Relaxed structures: R-3m SrZrN2(10-14) on Pm-3m BaSnO3(110)

3 cells of SrZrN2(10-14) on 3 of BaSnO3(110), with [20-2-1] along [1-11]; the film is strained by +0.9% and −0.1% in the plane and +0.0% along its normal. The learned potential PET-MAD placed the film on the substrate, for up to three pairs of terminations. DFT then relaxed up to 6 Å on each side of the interface, with the rest of the substrate held and the rest of the film rigid, and the same atoms of each slab alone.

The interface (21 Ba, 60 N, 63 O, 21 Sn, 30 Sr and 30 Zr atoms), relaxed in r2SCAN+rVV10:
225
Lattice="4.1233 5.8312 0 -8.2465 5.8312 0 0 0 57.6" pbc="T T F"
O -6.184 4.471 6.701
O -2.061 4.47 6.701
O 2.063 4.471 6.701
Ba -4.122 5.684 7.709
Ba 0.001 5.684 7.709
Ba -4.122 11.515 7.709
O 0.001 2.621 7.853
O -4.122 8.452 7.853
O 0.001 8.452 7.853
Sn -2.06 2.974 7.95
Sn 2.063 2.974 7.95
Sn -2.06 8.805 7.95
O -6.185 7.136 9.149
O -2.061 7.136 9.149
O 2.062 7.136 9.149
O -2.065 4.23 9.521
O 2.058 4.23 9.521
O -2.065 10.061 9.521
O -0.001 0.017 10.78
Ba -0.002 2.889 10.831
Sn -6.185 5.826 10.784
O -4.124 5.848 10.78
Sn -2.062 5.826 10.784
O -0.001 5.848 10.78
Sn 2.061 5.826 10.784
Ba -4.126 8.72 10.831
Ba -0.003 8.72 10.831
O -2.062 1.458 12.253
O -6.185 4.373 12.253
O -2.062 4.373 12.253
O 2.062 4.373 12.253
O -6.185 7.289 12.253
O -2.062 7.289 12.253
Ba 0 0 13.711
O -4.123 2.916 13.711
Sn -2.062 2.916 13.711
O 0 2.916 13.711
Sn 2.062 2.916 13.711
Ba -4.123 5.831 13.711
Ba 0 5.831 13.711
O -4.123 8.747 13.711
Sn -2.062 8.747 13.711
O -2.062 1.458 15.169
O -6.185 4.373 15.169
O -2.062 4.373 15.169
O 2.062 4.373 15.169
O -6.185 7.289 15.169
O -2.062 7.289 15.169
O 0 0 16.627
Ba -4.123 2.916 16.627
Ba 0 2.916 16.627
Sn -6.185 5.831 16.627
O -4.123 5.831 16.627
Sn -2.062 5.831 16.627
O 0 5.831 16.627
Sn 2.062 5.831 16.627
Ba -4.123 8.747 16.627
O -2.062 1.458 18.084
O -6.185 4.373 18.084
O -2.062 4.373 18.084
O 2.062 4.373 18.084
O -6.185 7.289 18.084
O -2.062 7.289 18.084
Ba 0 0 19.542
O -4.123 2.916 19.542
Sn -2.062 2.916 19.542
O 0 2.916 19.542
Sn 2.062 2.916 19.542
Ba -4.123 5.831 19.542
Ba 0 5.831 19.542
O -4.123 8.747 19.542
Sn -2.062 8.747 19.542
O -2.062 1.458 21
O -6.185 4.373 21
O -2.062 4.373 21
O 2.062 4.373 21
O -6.185 7.289 21
O -2.062 7.289 21
Ba -4.089 2.893 22.358
Sn -2.068 5.828 22.45
O -4.096 5.886 22.418
Ba 0.032 2.885 22.487
O -0.013 5.843 22.481
Sn 2.052 5.804 22.514
Sn -6.16 5.857 22.45
Ba -4.188 8.752 22.486
O -4.13 11.638 22.518
O -5.987 4.283 23.719
O -2.125 4.292 23.837
O 1.94 4.223 23.853
O -2.052 1.453 24.004
O -2.064 7.22 24.027
O -6.157 7.261 23.97
Sn -2 8.858 25.227
Sn -2.155 2.959 25.392
Ba -0.115 5.633 25.409
Ba -8.038 6.029 25.371
Ba -4.161 6 25.403
O -4.035 8.773 25.378
Sn 2.165 3.237 25.744
O -0.045 8.278 25.721
O -0.125 2.845 25.78
O 2.228 5.148 26.361
O -6.12 4.516 26.507
O -2.424 4.529 26.561
N -6.009 8.358 27.702
Sr -3.401 9.545 28.231
Sr -0.407 7.936 28.303
N -3.074 6.912 28.479
N -0.272 4.92 28.612
Sr 2.209 5.815 28.57
Zr 0.073 2.784 28.682
Zr -2.462 4.85 28.657
N -2.024 2.467 28.777
Zr -5.382 6.465 28.775
N -4.735 4.483 28.942
N -7.631 6.26 28.88
N 0.173 2.726 30.818
N -5.364 6.656 30.843
N -2.565 4.625 30.945
Sr -0.048 5.39 31.034
Zr -7.67 6.257 31.013
Sr -2.767 7.332 30.988
Zr -2.144 2.459 31.057
Zr -4.853 4.301 31.054
Sr -5.522 9.271 31.073
N 2.497 6.011 31.225
N -0.225 8.003 31.169
N -3.019 9.89 31.222
N -2.16 2.353 33.315
N -4.909 4.296 33.315
N -7.658 6.24 33.315
Sr 0.385 3.048 33.472
Sr -2.363 4.992 33.472
Zr 2.45 5.961 33.473
Sr -5.112 6.935 33.472
Zr -0.299 7.905 33.473
Zr -3.048 9.849 33.473
N 0.182 5.683 33.631
N -2.567 7.626 33.631
N -5.316 9.57 33.631
N 2.402 5.89 35.753
N -0.346 7.833 35.753
N -3.095 9.777 35.753
Sr -1.924 2.697 35.91
Sr -4.673 4.641 35.91
Zr 0.14 5.611 35.911
Sr -7.422 6.585 35.91
Zr -2.609 7.554 35.911
Zr -5.357 9.498 35.911
N 0.621 3.389 36.069
N -2.128 5.332 36.069
N -4.876 7.276 36.069
N 0.093 5.539 38.191
N -2.656 7.483 38.191
N -5.405 9.427 38.191
Zr 0.58 3.317 38.349
Zr -2.169 5.26 38.349
Sr 2.639 6.234 38.348
Zr -4.918 7.204 38.349
Sr -0.11 8.178 38.348
Sr -2.859 10.122 38.348
N -1.688 3.038 38.507
N -4.437 4.982 38.507
N -7.186 6.925 38.507
N 0.532 3.245 40.629
N -2.216 5.189 40.629
N -4.965 7.132 40.629
Zr -1.73 2.966 40.787
Zr -4.479 4.91 40.787
Sr 0.329 5.884 40.786
Zr -7.228 6.854 40.787
Sr -2.42 7.827 40.786
Sr -5.169 9.771 40.786
N 2.874 6.575 40.945
N 0.126 8.519 40.945
N -2.623 10.462 40.945
N -1.777 2.894 43.066
N -4.526 4.838 43.066
N -7.275 6.782 43.066
Sr 0.768 3.589 43.224
Sr -1.98 5.533 43.224
Zr 2.833 6.503 43.225
Sr -4.729 7.477 43.224
Zr 0.084 8.447 43.225
Zr -2.665 10.39 43.225
N 0.565 6.224 43.383
N -2.184 8.168 43.383
N -4.933 10.112 43.383
N 2.785 6.431 45.504
N 0.037 8.375 45.504
N -2.712 10.319 45.504
Sr -1.541 3.239 45.662
Sr -4.29 5.183 45.662
Zr 0.523 6.152 45.663
Sr -7.039 7.126 45.662
Zr -2.226 8.096 45.663
Zr -4.974 10.04 45.663
N 1.004 3.93 45.821
N -1.744 5.874 45.821
N -4.493 7.818 45.821
N 0.469 6.083 47.956
N -2.28 8.026 47.956
N -5.028 9.97 47.956
Sr -1.127 0.906 48.071
Sr -3.876 2.85 48.071
Zr 0.994 3.912 48.112
Sr -6.625 4.794 48.071
Zr -1.755 5.856 48.112
Zr -4.504 7.8 48.112
N -1.314 3.559 48.228
N -4.063 5.503 48.228
N -6.812 7.447 48.228
Zr -1.385 3.456 50.307
N 0.9 3.781 50.301
Zr -4.134 5.4 50.307
N -1.849 5.725 50.301
Zr -6.883 7.343 50.307
N -4.597 7.668 50.301
N -0.85 1.304 50.513
N -3.599 3.247 50.513
N -6.348 5.191 50.513
Sr 0.679 6.376 50.726
Sr -2.07 8.32 50.726
Sr -4.819 10.264 50.726

The strained slab of R-3m SrZrN2(10-14) alone (60 N, 30 Sr and 30 Zr atoms), relaxed in r2SCAN+rVV10:
120
Lattice="4.1233 5.8312 0 -8.2465 5.8312 0 0 0 35.84" pbc="T T F"
Sr 2.318 5.757 6.754
Sr -0.431 7.7 6.755
Sr -3.179 9.644 6.755
N -0.297 4.973 6.965
N -3.045 6.917 6.966
N -5.795 8.861 6.965
N -2.044 2.501 7.183
Zr 0.245 2.836 7.175
N -4.793 4.445 7.183
Zr -2.504 4.779 7.175
N -7.542 6.388 7.183
Zr -5.253 6.723 7.175
N 0.172 2.73 9.25
N -2.577 4.673 9.25
N -5.326 6.617 9.25
Zr -2.129 2.383 9.371
Zr -4.878 4.327 9.371
Sr -0.005 5.395 9.402
Zr -7.627 6.271 9.371
Sr -2.754 7.338 9.402
Sr -5.502 9.282 9.402
N 2.52 6.047 9.53
N -0.229 7.991 9.53
N -2.978 9.934 9.53
N -2.143 2.361 11.668
N -4.892 4.305 11.668
N -7.641 6.249 11.668
Sr 0.402 3.056 11.826
Sr -2.346 5 11.826
Zr 2.467 5.97 11.826
Sr -5.095 6.944 11.826
Zr -0.282 7.914 11.826
Zr -3.031 9.857 11.826
N 0.199 5.691 11.984
N -2.55 7.635 11.984
N -5.299 9.579 11.984
N 2.419 5.898 14.106
N -0.33 7.842 14.106
N -3.078 9.786 14.106
Sr -1.907 2.706 14.264
Sr -4.656 4.65 14.264
Zr 0.157 5.619 14.264
Sr -7.405 6.593 14.264
Zr -2.592 7.563 14.264
Zr -5.34 9.507 14.264
N 0.638 3.397 14.422
N -2.111 5.341 14.422
N -4.859 7.285 14.422
N 0.11 5.548 16.544
N -2.639 7.491 16.544
N -5.388 9.435 16.544
Zr 0.597 3.325 16.702
Zr -2.152 5.269 16.702
Sr 2.655 6.243 16.701
Zr -4.901 7.213 16.702
Sr -0.093 8.187 16.701
Sr -2.842 10.13 16.701
N -1.671 3.047 16.86
N -4.42 4.99 16.86
N -7.169 6.934 16.86
N 0.549 3.253 18.982
N -2.2 5.197 18.982
N -4.948 7.141 18.982
Zr -1.713 2.975 19.14
Zr -4.462 4.918 19.14
Sr 0.346 5.892 19.14
Zr -7.211 6.862 19.14
Sr -2.403 7.836 19.14
Sr -5.152 9.78 19.14
N 2.891 6.584 19.298
N 0.142 8.527 19.298
N -2.606 10.471 19.298
N -1.76 2.903 21.42
N -4.509 4.847 21.42
N -7.258 6.79 21.42
Sr 0.785 3.598 21.578
Sr -1.964 5.542 21.578
Zr 2.85 6.512 21.578
Sr -4.712 7.486 21.578
Zr 0.101 8.455 21.578
Zr -2.648 10.399 21.578
N 0.582 6.233 21.736
N -2.167 8.177 21.736
N -4.916 10.12 21.736
N 2.802 6.44 23.858
N 0.054 8.384 23.858
N -2.695 10.327 23.858
Sr -1.524 3.248 24.016
Sr -4.273 5.191 24.016
Zr 0.54 6.161 24.016
Sr -7.022 7.135 24.016
Zr -2.209 8.105 24.016
Zr -4.957 10.049 24.016
N 1.021 3.939 24.174
N -1.728 5.883 24.174
N -4.476 7.826 24.174
N 0.486 6.091 26.309
N -2.263 8.035 26.309
N -5.011 9.979 26.309
Sr -1.11 0.915 26.424
Sr -3.859 2.859 26.424
Sr -6.608 4.803 26.424
Zr 1.011 3.921 26.465
Zr -1.738 5.865 26.465
Zr -4.487 7.809 26.465
N -1.297 3.568 26.581
N -4.046 5.512 26.581
N -6.795 7.455 26.581
Zr -1.368 3.465 28.661
N 0.917 3.79 28.654
Zr -4.117 5.409 28.661
N -1.832 5.733 28.654
Zr -6.866 7.352 28.661
N -4.58 7.677 28.654
N -0.833 1.312 28.866
N -3.582 3.256 28.866
N -6.331 5.2 28.866
Sr 0.696 6.385 29.079
Sr -2.053 8.329 29.079
Sr -4.802 10.272 29.079
